Relaxed structures: ZnSe0.6875Te0.3125/MgS on ZnSe(001)

Each layer is strained to the substrate's lattice, and an alloy is one quasirandom cell.

A superlattice of the two layers (Mg24S24Se18Te6Zn24), relaxed in r2SCAN:
96
Lattice="7.9861 0 0 0 7.9861 0 0 0 34.77" pbc="T T T"
Zn 0.075 0.003 0.729
Zn 3.918 7.972 0.721
Zn 0.017 3.992 0.837
Zn 3.995 3.987 0.83
Se 2.001 7.984 2.225
Se 2.008 3.998 2.272
Se 5.993 3.996 2.274
Te 5.986 7.982 2.266
Zn 2 1.978 3.668
Zn 2.018 6.014 3.683
Zn 5.982 2.082 3.79
Zn 5.984 5.904 3.803
Se 0.036 1.988 5.141
Se 0.043 6.002 5.149
Se 3.954 1.988 5.156
Se 3.962 5.996 5.193
Zn 0.095 3.993 6.528
Zn 0.008 0.005 6.606
Zn 3.979 0.022 6.639
Zn 3.901 3.97 6.575
Se 1.978 0.024 8.073
Se 6.004 0.034 8.058
Se 1.977 3.972 8.063
Te 6.009 3.976 8.075
Zn 1.915 2.014 9.543
Zn 1.991 5.977 9.451
Zn 5.985 6.099 9.551
Zn 6.078 1.908 9.653
Se 0.038 2.002 11.141
Te 3.961 1.993 11.148
Te 0.029 5.988 11.138
Te 3.957 5.979 11.143
Zn 0.094 0.089 12.659
Zn 0.01 3.909 12.714
Zn 4.012 3.983 12.816
Zn 3.853 7.977 12.764
Te 5.996 0.012 14.204
Se 1.981 3.976 14.202
Se 6.024 3.976 14.211
Se 1.949 0.016 14.256
Zn 1.972 5.968 15.645
Zn 1.983 2.018 15.679
Zn 6.015 5.903 15.725
Zn 5.981 2.08 15.751
Se 0.01 2.019 17.144
Se 3.964 2.02 17.133
Se 0.022 5.966 17.138
Se 3.973 5.968 17.091
Mg 0.012 3.994 18.731
Mg 3.974 4.006 18.708
Mg 0 7.985 18.686
Mg 3.988 7.975 18.665
S 1.999 3.997 20.149
S 5.98 3.997 20.119
S 2 7.983 20.106
S 5.982 7.983 20.098
Mg 1.999 1.986 21.538
Mg 5.984 1.992 21.526
Mg 1.997 6.001 21.545
Mg 5.986 5.995 21.533
S 7.982 1.993 22.943
S 3.995 1.993 22.951
S 3.995 5.993 22.954
S 7.982 5.993 22.95
Mg 3.994 0.001 24.37
Mg 7.985 0.002 24.366
Mg 0 3.991 24.361
Mg 3.993 3.992 24.365
S 1.995 0.001 25.78
S 5.991 0.001 25.779
S 1.995 3.992 25.78
S 5.991 3.992 25.779
Mg 1.998 1.995 27.199
Mg 5.991 1.995 27.194
Mg 1.997 5.99 27.198
Mg 5.992 5.991 27.193
S 3.997 1.99 28.61
S 7.984 1.99 28.61
S 3.998 5.994 28.609
S 7.984 5.994 28.61
Mg -0.001 -0.001 30.037
Mg 4.006 3.993 30.017
Mg 7.978 3.992 30.017
Mg 3.999 7.985 30.037
S 1.999 3.991 31.405
S 5.993 3.991 31.444
S 1.999 7.985 31.449
S 5.993 7.985 31.463
Mg 2.002 2.017 32.838
Mg 1.997 5.965 32.837
Mg 5.993 2.002 32.875
Mg 5.996 5.981 32.874
S 0.022 2.026 34.268
S 3.979 2.017 34.265
S 0.022 5.962 34.268
S 3.979 5.954 34.259
